Relaxed surfaces of AlAs (F-43m)

Miller indices refer to the conventional cell with roughly a = 5.7 Å. A slab's termination, or an adsorbate's site, needn't be the most stable one. Unless it was free, the lattice is the bulk crystal's, which may come from another functional.

A (110) slab (8 Al and 8 As atoms), relaxed in r2SCAN:
16
Lattice="4.0152 0 0 0 5.6784 0 0 0 27.9733" pbc="T T F"
As 2.008 1.508 6.757
Al 0 0.353 7.441
Al 2.008 2.75 8.88
As 0 4.173 8.992
As 2.008 1.366 10.949
Al 0 5.612 11.007
Al 2.008 2.769 12.965
As 0 4.187 13.001
As 2.008 1.347 14.972
Al 0 5.608 15.008
Al 2.008 2.773 16.966
As 0 4.205 17.024
As 2.008 1.334 18.981
Al 0 5.589 19.094
Al 2.008 3.192 20.532
As 0 4.347 21.216

A (311) slab (18 Al and 18 As atoms), relaxed in r2SCAN with the first 12 atoms held:
36
Lattice="6.9546 0 0 2.3182 7.6886 0 0 0 28.0448" pbc="T T F"
Al 4.636 0.699 12.096
Al 5.795 4.543 12.096
As 2.318 1.398 12.524
As 3.477 5.242 12.524
Al 2.318 3.495 13.808
Al 3.477 7.339 13.808
As 5.795 0.349 14.236
As 6.955 4.194 14.236
Al 5.795 2.446 15.521
Al 6.955 6.291 15.521
As 3.477 3.145 15.949
As 4.636 6.99 15.949
As 4.389 0.73 7.169
As 5.561 4.653 7.18
Al 6.701 0.827 7.61
Al 7.43 3.29 7.603
Al 4.591 2.799 8.503
Al 5.836 6.633 8.563
As 2.32 3.532 9.169
As 3.494 7.301 9.159
Al 1.139 1.745 10.393
Al 2.26 5.623 10.401
As 5.749 2.459 10.796
As 6.904 6.307 10.818
Al 2.339 1.4 17.174
Al 3.458 5.238 17.222
As 6.977 2.125 17.602
As 8.102 5.912 17.797
Al 6.007 0.39 18.982
Al 6.965 4.076 19.067
As 3.648 1.015 19.303
As 4.577 4.901 19.487
Al 3.014 3.147 20.197
Al 4.304 7.232 20.198
As 7.113 0.709 21.216
As 7.812 3.141 21.242
